Relaxed structures from a DFT study of Mg on Ir's site at the 1/2⟨110⟩ edge dislocation in Ir (Fm-3m)

They can include metastable forms and reference structures, such as a clean host or a free molecule. Learned potentials proposed many of the starting structures, and made any amorphous part.

The defect in the dipole's cell (Ir743Mg), relaxed in PBEsol with the first 508 atoms held:
744
Lattice="42.242 0 0 0.0701 26.5451 2.3458 0 0 9.383" pbc="T T T"
Ir 2.668 1.22 0.73
Ir 16.853 1.278 0.72
Ir 5.489 1.352 0.706
Ir 8.315 1.439 0.677
Ir 11.181 1.449 0.669
Ir 14.026 1.4 0.69
Ir 28.224 7.383 0.734
Ir 30.926 7.353 0.733
Ir 33.63 7.372 0.733
Ir 36.332 7.435 0.734
Ir 25.526 7.457 0.736
Ir 39.026 7.532 0.736
Ir 22.84 7.565 0.741
Ir 41.702 7.654 0.747
Ir 36.507 0.834 0.788
Ir 39.303 0.955 0.769
Ir 42.103 1.085 0.75
Ir 20.177 7.7 0.76
Ir 2.107 7.796 0.775
Ir 17.555 7.863 0.803
Ir 4.707 7.96 0.83
Ir 7.276 8.044 0.896
Ir 9.841 8.022 0.949
Ir 12.414 8.031 0.931
Ir 14.977 8.009 0.867
Ir 6.8 3.602 1.431
Ir 9.733 3.622 1.377
Ir 12.665 3.618 1.392
Ir 37.836 3.08 1.538
Ir 21.181 3.238 1.515
Ir 40.616 3.198 1.523
Ir 1.162 3.329 1.503
Ir 18.383 3.382 1.49
Ir 3.962 3.468 1.474
Ir 15.565 3.534 1.456
Ir 26.924 9.634 1.507
Ir 29.598 9.582 1.502
Ir 32.273 9.576 1.502
Ir 34.949 9.616 1.505
Ir 24.257 9.728 1.515
Ir 37.622 9.698 1.511
Ir 40.283 9.813 1.522
Ir 0.686 9.95 1.541
Ir 21.604 9.854 1.529
Ir 40.096 16.521 1.542
Ir 35.063 2.984 1.55
Ir 18.97 10.005 1.554
Ir 3.313 10.1 1.57
Ir 5.931 10.223 1.606
Ir 13.737 10.248 1.623
Ir 16.351 10.158 1.589
Ir 8.541 10.271 1.633
Ir 11.137 10.272 1.638
Ir 0.492 16.664 1.564
Ir 3.149 16.787 1.577
Ir 16.514 16.827 1.579
Ir 5.818 16.881 1.584
Ir 8.494 16.936 1.588
Ir 11.169 16.945 1.59
Ir 13.844 16.908 1.586
Ir 8.284 5.759 2.011
Ir 11.192 5.761 1.983
Ir 14.15 5.728 2.069
Ir 17.116 5.632 2.23
Ir 5.264 5.703 2.182
Ir 30.916 5.138 2.314
Ir 25.435 5.249 2.306
Ir 28.178 5.171 2.312
Ir 33.652 5.159 2.313
Ir 36.393 5.227 2.308
Ir 39.138 5.327 2.3
Ir 22.684 5.359 2.296
Ir 41.892 5.447 2.288
Ir 19.923 5.49 2.277
Ir 2.424 5.579 2.26
Ir 36.253 11.873 2.282
Ir 38.904 11.98 2.296
Ir 41.544 12.115 2.315
Ir 20.355 12.164 2.323
Ir 1.937 12.261 2.339
Ir 38.68 18.671 2.3
Ir 41.312 18.822 2.337
Ir 40.864 25.39 2.347
Ir 1.424 25.523 2.329
Ir 4.221 25.648 2.309
Ir 18.241 25.573 2.321
Ir 7.017 25.749 2.291
Ir 15.44 25.696 2.301
Ir 9.823 25.798 2.282
Ir 12.638 25.779 2.285
Ir 17.726 12.317 2.352
Ir 4.569 12.395 2.368
Ir 15.094 12.433 2.383
Ir 7.204 12.476 2.398
Ir 9.835 12.503 2.415
Ir 12.462 12.49 2.409
Ir 1.739 18.95 2.353
Ir 4.428 19.056 2.357
Ir 7.128 19.131 2.358
Ir 15.235 19.091 2.356
Ir 9.832 19.166 2.358
Ir 12.534 19.152 2.358
Ir 38.052 25.254 2.368
Ir 6.901 1.404 3.036
Ir 12.611 1.437 3.022
Ir 9.741 1.451 3.015
Ir 37.904 0.892 3.124
Ir 40.702 1.019 3.105
Ir 1.263 1.153 3.086
Ir 18.266 1.205 3.077
Ir 4.078 1.289 3.065
Ir 15.44 1.345 3.052
Ir 26.874 7.415 3.08
Ir 29.575 7.362 3.079
Ir 32.278 7.357 3.079
Ir 34.981 7.399 3.079
Ir 24.181 7.507 3.083
Ir 37.68 7.48 3.08
Ir 21.505 7.63 3.094
Ir 40.367 7.59 3.086
Ir 0.788 7.722 3.104
Ir 18.86 7.777 3.123
Ir 3.413 7.877 3.145
Ir 37.529 14.145 3.074
Ir 40.161 14.284 3.102
Ir 0.554 14.429 3.126
Ir 19.109 14.479 3.132
Ir 3.196 14.561 3.144
Ir 16.465 14.604 3.149
Ir 0.226 21.094 3.146
Ir 2.979 21.211 3.135
Ir 5.723 21.307 3.128
Ir 13.938 21.339 3.125
Ir 16.682 21.254 3.132
Ir 8.463 21.368 3.123
Ir 11.2 21.38 3.123
Ir 16.264 7.949 3.179
Ir 5.994 8.019 3.209
Ir 13.695 8.034 3.247
Ir 5.849 14.661 3.157
Ir 8.505 14.715 3.168
Ir 11.159 14.723 3.171
Ir 13.813 14.687 3.163
Ir 39.701 20.963 3.17
Ir 8.557 8.041 3.273
Ir 11.129 8.018 3.297
Ir 8.262 3.624 3.741
Ir 11.193 3.619 3.722
Ir 19.783 3.308 3.849
Ir 2.56 3.398 3.836
Ir 5.374 3.54 3.803
Ir 16.979 3.456 3.82
Ir 14.134 3.597 3.773
Ir 28.261 9.602 3.85
Ir 30.936 9.573 3.847
Ir 33.611 9.59 3.849
Ir 36.449 3.028 3.89
Ir 39.225 3.137 3.877
Ir 42.009 3.262 3.859
Ir 25.59 9.676 3.856
Ir 36.286 9.652 3.853
Ir 22.928 9.787 3.867
Ir 38.954 9.752 3.861
Ir 20.285 9.927 3.886
Ir 41.608 9.879 3.876
Ir 2.001 10.024 3.9
Ir 17.659 10.085 3.916
Ir 4.623 10.17 3.934
Ir 38.783 16.446 3.872
Ir 41.413 16.594 3.9
Ir 1.818 16.728 3.917
Ir 4.482 16.838 3.927
Ir 17.845 16.773 3.92
Ir 7.156 16.914 3.933
Ir 9.832 16.946 3.935
Ir 12.507 16.933 3.934
Ir 15.18 16.873 3.929
Ir 40.962 23.214 3.93
Ir 1.507 23.342 3.911
Ir 4.286 23.459 3.897
Ir 7.058 23.548 3.886
Ir 15.374 23.501 3.892
Ir 9.83 23.593 3.882
Ir 12.601 23.575 3.884
Ir 15.043 10.213 3.953
Ir 7.238 10.257 3.968
Ir 9.84 10.274 3.984
Ir 12.435 10.265 3.979
Ir 9.744 5.763 4.33
Ir 6.777 5.737 4.43
Ir 12.648 5.752 4.35
Ir 15.676 5.691 4.517
Ir 24.061 5.301 4.647
Ir 37.765 5.274 4.65
Ir 21.305 5.423 4.634
Ir 40.514 5.385 4.641
Ir 1.031 5.513 4.623
Ir 3.833 5.646 4.58
Ir 18.526 5.561 4.604
Ir 34.925 11.836 4.621
Ir 37.58 11.921 4.634
Ir 5.619 25.703 4.646
Ir 14.04 25.745 4.637
Ir 8.418 25.781 4.63
Ir 11.232 25.798 4.628
Ir 29.547 5.148 4.66
Ir 32.284 5.142 4.66
Ir 26.807 5.205 4.655
Ir 35.022 5.188 4.657
Ir 40.225 12.045 4.651
Ir 0.62 12.187 4.672
Ir 19.04 12.241 4.683
Ir 3.253 12.332 4.699
Ir 5.886 12.443 4.729
Ir 16.41 12.382 4.713
Ir 13.778 12.468 4.744
Ir 39.99 18.75 4.668
Ir 0.401 18.888 4.692
Ir 3.081 19.006 4.701
Ir 16.582 19.046 4.701
Ir 5.777 19.098 4.703
Ir 13.885 19.127 4.703
Ir 8.48 19.154 4.704
Ir 11.183 19.165 4.704
Ir 39.46 25.323 4.703
Ir 42.266 25.457 4.684
Ir 2.823 25.587 4.665
Ir 16.84 25.638 4.656
Ir 8.52 12.495 4.755
Ir 11.148 12.501 4.761
Ir 42.103 1.085 5.442
Ir 2.668 1.22 5.422
Ir 16.853 1.279 5.411
Ir 5.489 1.353 5.398
Ir 8.315 1.439 5.369
Ir 11.181 1.449 5.36
Ir 14.027 1.4 5.381
Ir 28.224 7.383 5.425
Ir 30.926 7.353 5.424
Ir 33.63 7.372 5.425
Ir 36.332 7.435 5.425
Ir 25.526 7.457 5.427
Ir 39.026 7.532 5.428
Ir 22.84 7.565 5.433
Ir 41.702 7.653 5.439
Ir 38.845 14.211 5.434
Ir 36.507 0.834 5.479
Ir 39.303 0.955 5.46
Ir 20.177 7.7 5.451
Ir 2.107 7.796 5.467
Ir 17.555 7.863 5.494
Ir 4.706 7.96 5.521
Ir 41.478 14.357 5.46
Ir 1.874 14.498 5.481
Ir 17.789 14.546 5.487
Ir 4.521 14.617 5.497
Ir 7.177 14.694 5.509
Ir 9.832 14.725 5.517
Ir 12.485 14.711 5.514
Ir 15.139 14.652 5.502
Ir 41.089 21.03 5.501
Ir 1.604 21.155 5.486
Ir 4.352 21.263 5.477
Ir 7.094 21.343 5.471
Ir 15.309 21.3 5.474
Ir 9.832 21.38 5.468
Ir 12.568 21.366 5.469
Ir 7.276 8.044 5.588
Ir 9.841 8.022 5.641
Ir 12.414 8.031 5.622
Ir 14.977 8.009 5.559
Ir 15.564 3.534 6.148
Ir 6.8 3.602 6.122
Ir 9.733 3.622 6.068
Ir 12.665 3.618 6.084
Ir 35.063 2.984 6.241
Ir 37.836 3.08 6.229
Ir 21.181 3.238 6.207
Ir 40.616 3.198 6.214
Ir 1.162 3.329 6.194
Ir 18.384 3.381 6.181
Ir 3.962 3.468 6.166
Ir 26.924 9.634 6.198
Ir 29.598 9.582 6.194
Ir 32.273 9.576 6.193
Ir 34.949 9.616 6.197
Ir 24.257 9.728 6.206
Ir 37.622 9.698 6.203
Ir 40.283 9.813 6.213
Ir 0.686 9.95 6.232
Ir 21.604 9.854 6.221
Ir 18.97 10.005 6.245
Ir 40.096 16.521 6.234
Ir 2.897 23.403 6.249
Ir 16.763 23.449 6.244
Ir 5.673 23.508 6.236
Ir 13.988 23.544 6.232
Ir 8.444 23.577 6.229
Ir 11.215 23.592 6.228
Ir 3.313 10.1 6.262
Ir 5.931 10.223 6.298
Ir 13.737 10.248 6.314
Ir 16.351 10.158 6.28
Ir 8.541 10.271 6.324
Ir 11.137 10.272 6.33
Ir 0.492 16.664 6.256
Ir 3.149 16.787 6.269
Ir 16.514 16.827 6.271
Ir 5.818 16.881 6.276
Ir 8.494 16.936 6.28
Ir 11.169 16.945 6.281
Ir 13.844 16.908 6.277
Ir 39.565 23.145 6.288
Ir 0.115 23.28 6.266
Ir 8.284 5.759 6.702
Ir 11.192 5.761 6.675
Ir 14.15 5.728 6.76
Ir 17.116 5.632 6.922
Ir 5.264 5.703 6.873
Ir 30.916 5.138 7.006
Ir 25.435 5.249 6.998
Ir 28.178 5.17 7.004
Ir 33.652 5.159 7.005
Ir 36.393 5.227 7
Ir 39.138 5.327 6.992
Ir 22.684 5.359 6.987
Ir 41.892 5.447 6.98
Ir 19.923 5.49 6.968
Ir 2.424 5.579 6.952
Ir 36.253 11.873 6.973
Ir 38.904 11.98 6.988
Ir 41.544 12.115 7.006
Ir 20.355 12.164 7.015
Ir 1.936 12.261 7.031
Ir 17.726 12.317 7.043
Ir 38.68 18.671 6.992
Ir 41.312 18.822 7.029
Ir 1.739 18.95 7.044
Ir 4.428 19.056 7.048
Ir 7.128 19.131 7.049
Ir 15.235 19.091 7.048
Ir 9.832 19.166 7.05
Ir 12.534 19.152 7.049
Ir 40.864 25.39 7.039
Ir 1.424 25.523 7.02
Ir 4.221 25.648 7.001
Ir 18.241 25.573 7.013
Ir 7.017 25.749 6.983
Ir 15.441 25.696 6.992
Ir 9.823 25.798 6.973
Ir 12.638 25.779 6.977
Ir 4.569 12.395 7.059
Ir 15.094 12.433 7.075
Ir 7.204 12.476 7.089
Ir 9.835 12.503 7.106
Ir 12.462 12.49 7.101
Ir 38.052 25.254 7.06
Ir 15.44 1.345 7.743
Ir 6.901 1.405 7.728
Ir 12.611 1.437 7.714
Ir 9.741 1.451 7.706
Ir 37.904 0.892 7.816
Ir 40.702 1.019 7.797
Ir 1.264 1.153 7.778
Ir 18.266 1.205 7.769
Ir 4.078 1.289 7.756
Ir 26.874 7.415 7.772
Ir 29.575 7.362 7.77
Ir 32.278 7.357 7.77
Ir 34.981 7.399 7.771
Ir 24.181 7.507 7.775
Ir 37.68 7.48 7.772
Ir 21.505 7.63 7.786
Ir 40.367 7.59 7.777
Ir 0.788 7.722 7.796
Ir 18.86 7.777 7.815
Ir 3.413 7.877 7.837
Ir 37.529 14.145 7.766
Ir 40.161 14.284 7.794
Ir 0.554 14.429 7.817
Ir 19.109 14.479 7.824
Ir 3.196 14.561 7.835
Ir 16.465 14.604 7.841
Ir 5.849 14.661 7.849
Ir 0.226 21.094 7.838
Ir 2.979 21.211 7.827
Ir 5.723 21.307 7.819
Ir 13.938 21.339 7.817
Ir 16.682 21.254 7.824
Ir 8.463 21.368 7.815
Ir 11.2 21.38 7.814
Ir 16.264 7.949 7.87
Ir 5.994 8.019 7.9
Ir 13.695 8.034 7.938
Ir 8.505 14.715 7.86
Ir 11.159 14.723 7.863
Ir 13.813 14.687 7.855
Ir 39.701 20.963 7.862
Ir 8.558 8.041 7.964
Ir 11.129 8.018 7.988
Ir 8.262 3.625 8.433
Ir 11.194 3.619 8.413
Ir 19.783 3.308 8.541
Ir 2.56 3.398 8.527
Ir 5.374 3.54 8.494
Ir 16.979 3.456 8.511
Ir 14.134 3.597 8.465
Ir 28.261 9.602 8.542
Ir 30.935 9.573 8.539
Ir 33.611 9.59 8.54
Ir 25.59 9.676 8.547
Ir 36.286 9.652 8.545
Ir 36.449 3.028 8.582
Ir 39.225 3.137 8.568
Ir 42.009 3.262 8.551
Ir 22.928 9.787 8.558
Ir 38.954 9.752 8.553
Ir 20.285 9.927 8.577
Ir 41.608 9.879 8.567
Ir 2.001 10.024 8.591
Ir 17.659 10.085 8.608
Ir 4.623 10.17 8.625
Ir 15.043 10.213 8.644
Ir 38.783 16.446 8.564
Ir 41.413 16.594 8.592
Ir 1.818 16.728 8.609
Ir 4.482 16.838 8.619
Ir 17.845 16.773 8.612
Ir 7.156 16.914 8.624
Ir 9.832 16.946 8.627
Ir 12.507 16.933 8.625
Ir 15.18 16.873 8.62
Ir 40.962 23.214 8.622
Ir 1.507 23.342 8.603
Ir 4.286 23.459 8.588
Ir 7.058 23.548 8.577
Ir 15.374 23.501 8.583
Ir 9.83 23.593 8.574
Ir 12.601 23.575 8.575
Ir 7.238 10.257 8.659
Ir 9.84 10.274 8.675
Ir 12.435 10.265 8.671
Ir 9.744 5.764 9.022
Ir 12.648 5.752 9.041
Ir 6.776 5.737 9.122
Ir 15.676 5.691 9.209
Ir 26.807 5.205 9.347
Ir 35.022 5.188 9.348
Ir 24.061 5.301 9.339
Ir 37.765 5.274 9.342
Ir 21.305 5.423 9.326
Ir 40.515 5.385 9.332
Ir 1.031 5.513 9.315
Ir 3.833 5.646 9.271
Ir 18.526 5.561 9.295
Ir 34.925 11.836 9.313
Ir 37.58 11.921 9.326
Ir 40.225 12.045 9.342
Ir 16.84 25.638 9.348
Ir 5.619 25.703 9.337
Ir 14.04 25.745 9.329
Ir 8.418 25.781 9.322
Ir 11.232 25.798 9.319
Ir 29.547 5.148 9.351
Ir 32.284 5.142 9.352
Ir 0.62 12.187 9.363
Ir 19.04 12.241 9.374
Ir 3.253 12.332 9.39
Ir 5.886 12.443 9.421
Ir 16.41 12.382 9.404
Ir 8.52 12.495 9.446
Ir 13.777 12.468 9.436
Ir 39.99 18.75 9.36
Ir 0.401 18.888 9.384
Ir 3.081 19.006 9.393
Ir 16.582 19.046 9.392
Ir 5.777 19.098 9.395
Ir 13.885 19.127 9.395
Ir 8.48 19.154 9.395
Ir 11.183 19.165 9.395
Ir 39.46 25.323 9.395
Ir 42.266 25.457 9.375
Ir 2.823 25.587 9.356
Ir 11.148 12.501 9.452
Ir 38.845 14.211 10.126
Ir 41.478 14.357 10.152
Ir 1.874 14.498 10.172
Ir 17.789 14.546 10.179
Ir 4.521 14.617 10.188
Ir 7.177 14.694 10.201
Ir 9.832 14.725 10.209
Ir 12.485 14.711 10.206
Ir 15.139 14.652 10.194
Ir 41.089 21.03 10.192
Ir 1.604 21.155 10.178
Ir 4.352 21.263 10.168
Ir 7.094 21.343 10.162
Ir 15.309 21.3 10.166
Ir 9.832 21.38 10.16
Ir 12.568 21.366 10.161
Ir 2.897 23.403 10.941
Ir 16.763 23.449 10.936
Ir 5.673 23.508 10.928
Ir 13.988 23.544 10.924
Ir 8.444 23.577 10.92
Ir 11.215 23.592 10.92
Ir 39.565 23.145 10.979
Ir 0.115 23.28 10.957
Ir 19.673 1.135 0.742
Ir 30.892 0.714 0.803
Ir 28.087 0.75 0.797
Ir 33.712 0.752 0.804
Ir 25.289 0.859 0.777
Ir 22.483 0.993 0.759
Ir 26.749 2.999 1.546
Ir 23.97 3.108 1.532
Ir 29.66 16.229 1.459
Ir 32.253 16.247 1.456
Ir 27.048 16.285 1.482
Ir 34.857 16.271 1.476
Ir 24.436 16.413 1.52
Ir 37.473 16.373 1.509
Ir 21.813 16.568 1.549
Ir 29.52 2.934 1.553
Ir 32.29 2.929 1.553
Ir 19.173 16.71 1.568
Ir 30.955 18.511 2.141
Ir 28.403 18.464 2.162
Ir 33.53 18.468 2.179
Ir 36.094 18.517 2.242
Ir 28.288 11.821 2.273
Ir 30.943 11.793 2.265
Ir 33.597 11.811 2.271
Ir 25.635 11.899 2.286
Ir 22.989 12.016 2.302
Ir 25.848 18.563 2.27
Ir 23.242 18.724 2.315
Ir 20.599 18.867 2.342
Ir 21.044 25.437 2.339
Ir 17.926 18.993 2.353
Ir 26.699 25.14 2.383
Ir 29.514 25.056 2.409
Ir 32.411 25.077 2.418
Ir 35.237 25.137 2.396
Ir 23.858 25.291 2.358
Ir 29.635 14.02 3.03
Ir 32.262 14.018 3.026
Ir 34.895 14.053 3.045
Ir 29.488 0.725 3.148
Ir 32.298 0.719 3.15
Ir 26.69 0.8 3.133
Ir 35.113 0.79 3.143
Ir 23.893 0.917 3.112
Ir 21.078 1.065 3.098
Ir 27.004 14.075 3.052
Ir 24.37 14.177 3.081
Ir 21.742 14.332 3.11
Ir 19.428 21.141 3.14
Ir 36.867 20.838 3.236
Ir 24.936 20.856 3.191
Ir 22.16 21.008 3.156
Mg 27.987 20.752 3.384
Ir 33.93 20.768 3.394
Ir 31.023 20.759 3.453
Ir 30.95 16.248 3.799
Ir 25.742 16.331 3.844
Ir 28.357 16.279 3.811
Ir 33.551 16.252 3.808
Ir 36.164 16.312 3.838
Ir 30.906 2.924 3.899
Ir 33.675 2.95 3.897
Ir 25.36 3.05 3.885
Ir 28.135 2.959 3.896
Ir 22.579 3.169 3.869
Ir 23.126 16.492 3.881
Ir 20.496 16.641 3.906
Ir 23.735 23.113 3.942
Ir 20.937 23.263 3.923
Ir 18.151 23.391 3.905
Ir 35.343 22.949 3.999
Ir 26.552 22.957 3.982
Ir 38.168 23.076 3.956
Ir 29.534 22.901 4.053
Ir 32.452 22.898 4.05
Ir 29.672 18.531 4.493
Ir 32.245 18.484 4.495
Ir 29.615 11.802 4.614
Ir 32.269 11.796 4.613
Ir 26.961 11.853 4.624
Ir 24.31 11.952 4.639
Ir 27.096 18.459 4.597
Ir 34.809 18.479 4.555
Ir 24.541 18.633 4.628
Ir 37.382 18.587 4.619
Ir 21.671 12.089 4.657
Ir 21.922 18.797 4.677
Ir 19.263 18.932 4.695
Ir 28.107 25.082 4.743
Ir 25.263 25.224 4.716
Ir 36.647 25.192 4.727
Ir 22.447 25.367 4.695
Ir 19.641 25.507 4.676
Ir 30.988 25.075 4.77
Ir 33.829 25.099 4.757
Ir 19.674 1.134 5.434
Ir 28.321 14.039 5.381
Ir 30.948 14.015 5.369
Ir 33.577 14.029 5.378
Ir 25.686 14.114 5.412
Ir 36.212 14.091 5.405
Ir 23.056 14.254 5.442
Ir 28.087 0.746 5.492
Ir 30.898 0.719 5.5
Ir 33.712 0.752 5.495
Ir 25.288 0.857 5.471
Ir 22.484 0.992 5.452
Ir 20.426 14.405 5.467
Ir 23.579 20.936 5.515
Ir 38.3 20.896 5.537
Ir 20.799 21.077 5.493
Ir 18.053 21.2 5.482
Ir 26.478 20.794 5.672
Ir 35.411 20.794 5.659
Ir 29.549 20.755 5.835
Ir 32.419 20.751 5.794
Ir 32.25 16.242 6.147
Ir 29.655 16.253 6.148
Ir 29.518 2.935 6.243
Ir 32.29 2.93 6.245
Ir 26.749 3 6.236
Ir 23.971 3.108 6.223
Ir 27.052 16.275 6.18
Ir 34.857 16.271 6.167
Ir 24.435 16.408 6.211
Ir 37.473 16.373 6.201
Ir 21.813 16.567 6.241
Ir 19.173 16.71 6.26
Ir 28.011 22.879 6.343
Ir 25.145 23.03 6.295
Ir 36.765 23.007 6.319
Ir 22.337 23.191 6.276
Ir 19.542 23.329 6.259
Ir 30.983 22.903 6.397
Ir 33.9 22.903 6.373
Ir 30.96 18.498 6.831
Ir 25.828 18.542 6.946
Ir 28.392 18.488 6.872
Ir 33.528 18.469 6.868
Ir 36.094 18.518 6.934
Ir 28.288 11.821 6.965
Ir 30.942 11.794 6.957
Ir 33.597 11.81 6.963
Ir 25.635 11.898 6.978
Ir 22.989 12.017 6.993
Ir 23.239 18.72 7.006
Ir 20.597 18.867 7.033
Ir 17.926 18.993 7.045
Ir 21.044 25.437 7.03
Ir 26.693 25.143 7.065
Ir 29.53 25.063 7.1
Ir 32.408 25.076 7.115
Ir 35.237 25.136 7.086
Ir 23.861 25.289 7.053
Ir 29.636 14.023 7.717
Ir 32.262 14.016 7.717
Ir 27.003 14.075 7.74
Ir 34.894 14.052 7.736
Ir 29.489 0.726 7.841
Ir 32.306 0.727 7.846
Ir 26.687 0.801 7.826
Ir 35.111 0.79 7.834
Ir 23.888 0.923 7.807
Ir 21.08 1.063 7.789
Ir 24.37 14.18 7.775
Ir 21.741 14.33 7.801
Ir 22.171 21.009 7.849
Ir 19.428 21.141 7.833
Ir 36.876 20.837 7.926
Ir 24.919 20.858 7.87
Ir 28.053 20.777 8.122
Ir 31.03 20.754 8.147
Ir 33.899 20.767 8.095
Ir 30.954 16.244 8.492
Ir 33.553 16.249 8.499
Ir 25.744 16.34 8.541
Ir 28.359 16.259 8.507
Ir 36.165 16.312 8.529
Ir 30.904 2.924 8.59
Ir 28.135 2.961 8.588
Ir 33.677 2.953 8.59
Ir 25.362 3.05 8.576
Ir 22.577 3.172 8.561
Ir 23.126 16.491 8.573
Ir 20.496 16.643 8.598
Ir 23.732 23.123 8.641
Ir 38.169 23.076 8.648
Ir 20.937 23.263 8.613
Ir 18.15 23.391 8.596
Ir 26.548 22.938 8.656
Ir 32.445 22.909 8.747
Ir 35.341 22.944 8.686
Ir 29.534 22.883 8.756
Ir 29.674 18.504 9.192
Ir 32.249 18.478 9.191
Ir 34.81 18.476 9.246
Ir 29.616 11.803 9.305
Ir 32.269 11.797 9.305
Ir 26.961 11.853 9.316
Ir 24.31 11.953 9.33
Ir 21.671 12.09 9.35
Ir 27.115 18.489 9.255
Ir 24.546 18.638 9.333
Ir 37.382 18.588 9.31
Ir 21.924 18.796 9.369
Ir 19.265 18.933 9.387
Ir 28.106 25.093 9.419
Ir 33.827 25.099 9.447
Ir 25.28 25.212 9.404
Ir 36.645 25.191 9.418
Ir 22.448 25.367 9.386
Ir 19.641 25.507 9.367
Ir 30.968 25.07 9.46
Ir 28.319 14.036 10.074
Ir 30.948 14.022 10.063
Ir 33.577 14.028 10.07
Ir 25.685 14.115 10.104
Ir 36.212 14.091 10.097
Ir 23.057 14.256 10.134
Ir 20.426 14.406 10.159
Ir 26.349 20.782 10.244
Ir 23.577 20.944 10.207
Ir 38.299 20.897 10.231
Ir 20.798 21.076 10.181
Ir 18.049 21.199 10.173
Ir 35.413 20.794 10.342
Ir 29.58 20.758 10.488
Ir 32.427 20.757 10.479
Ir 19.542 23.328 10.95
Ir 27.987 22.884 11.015
Ir 25.171 23.037 11.011
Ir 36.763 23.008 11.01
Ir 22.333 23.19 10.97
Ir 30.972 22.899 11.116
Ir 33.908 22.905 11.066
